Relaxed structures from a DFT study of Ga on Pt's site in Pt (Fm-3m)

They can include metastable forms and reference structures, such as a clean host or a free molecule. Learned potentials proposed many of the starting structures, and made any amorphous part.

A periodic cell (GaPt107, net moment 22.4 μB), relaxed in r2SCAN:
108
Lattice="0 0 11.821 11.821 0 0 0 11.821 0" pbc="T T T"
Pt 0.014 0 0
Pt 3.927 0 0
Ga 7.881 0 0
Pt 5.935 1.946 0
Pt 9.826 1.946 0
Pt 1.97 1.977 0
Pt 0.008 3.948 0
Pt 3.933 3.948 0
Pt 7.881 3.954 0
Pt 1.97 5.91 0
Pt 5.903 5.91 0
Pt 9.858 5.91 0
Pt 0.008 7.873 0
Pt 3.933 7.873 0
Pt 7.881 7.867 0
Pt 1.97 9.844 0
Pt 5.935 9.875 0
Pt 9.826 9.875 0
Pt 5.935 0 1.946
Pt 9.826 0 1.946
Pt 7.881 1.946 1.946
Pt 7.881 9.875 1.946
Pt 1.97 0 1.977
Pt 3.951 1.962 1.962
Pt 11.81 1.962 1.962
Pt 1.97 3.938 1.974
Pt 5.919 3.93 1.962
Pt 9.842 3.93 1.962
Pt 3.943 5.91 1.974
Pt 7.881 5.91 1.977
Pt 11.818 5.91 1.974
Pt 1.97 7.883 1.974
Pt 5.919 7.891 1.962
Pt 9.842 7.891 1.962
Pt 3.951 9.859 1.962
Pt 11.81 9.859 1.962
Pt 0.008 0 3.948
Pt 3.933 0 3.948
Pt 1.97 1.974 3.938
Pt 5.919 1.962 3.93
Pt 9.842 1.962 3.93
Pt 3.947 3.933 3.933
Pt 7.881 3.948 3.948
Pt 11.814 3.933 3.933
Pt 1.97 5.91 3.941
Pt 5.906 5.91 3.938
Pt 9.855 5.91 3.938
Pt 3.947 7.888 3.933
Pt 7.881 7.873 3.948
Pt 11.814 7.888 3.933
Pt 1.97 9.847 3.938
Pt 5.919 9.859 3.93
Pt 9.842 9.859 3.93
Pt 7.881 0 3.954
Pt 1.97 0 5.91
Pt 5.903 0 5.91
Pt 9.858 0 5.91
Pt 3.943 1.974 5.91
Pt 7.881 1.977 5.91
Pt 11.818 1.974 5.91
Pt 1.97 3.941 5.91
Pt 5.906 3.938 5.91
Pt 9.855 3.938 5.91
Pt 0 5.91 5.91
Pt 3.94 5.91 5.91
Pt 7.881 5.91 5.91
Pt 1.97 7.88 5.91
Pt 5.906 7.883 5.91
Pt 9.855 7.883 5.91
Pt 3.943 9.847 5.91
Pt 7.881 9.844 5.91
Pt 11.818 9.847 5.91
Pt 0.008 0 7.873
Pt 3.933 0 7.873
Pt 7.881 0 7.867
Pt 1.97 1.974 7.883
Pt 5.919 1.962 7.891
Pt 9.842 1.962 7.891
Pt 3.947 3.933 7.888
Pt 7.881 3.948 7.873
Pt 11.814 3.933 7.888
Pt 1.97 5.91 7.88
Pt 5.906 5.91 7.883
Pt 9.855 5.91 7.883
Pt 3.947 7.888 7.888
Pt 7.881 7.873 7.873
Pt 11.814 7.888 7.888
Pt 1.97 9.847 7.883
Pt 5.919 9.859 7.891
Pt 9.842 9.859 7.891
Pt 1.97 0 9.844
Pt 1.97 3.938 9.847
Pt 3.943 5.91 9.847
Pt 7.881 5.91 9.844
Pt 11.818 5.91 9.847
Pt 1.97 7.883 9.847
Pt 5.935 0 9.875
Pt 9.826 0 9.875
Pt 7.881 1.946 9.875
Pt 3.951 1.962 9.859
Pt 11.81 1.962 9.859
Pt 5.919 3.93 9.859
Pt 9.842 3.93 9.859
Pt 5.919 7.891 9.859
Pt 9.842 7.891 9.859
Pt 3.951 9.859 9.859
Pt 7.881 9.875 9.875
Pt 11.81 9.859 9.859
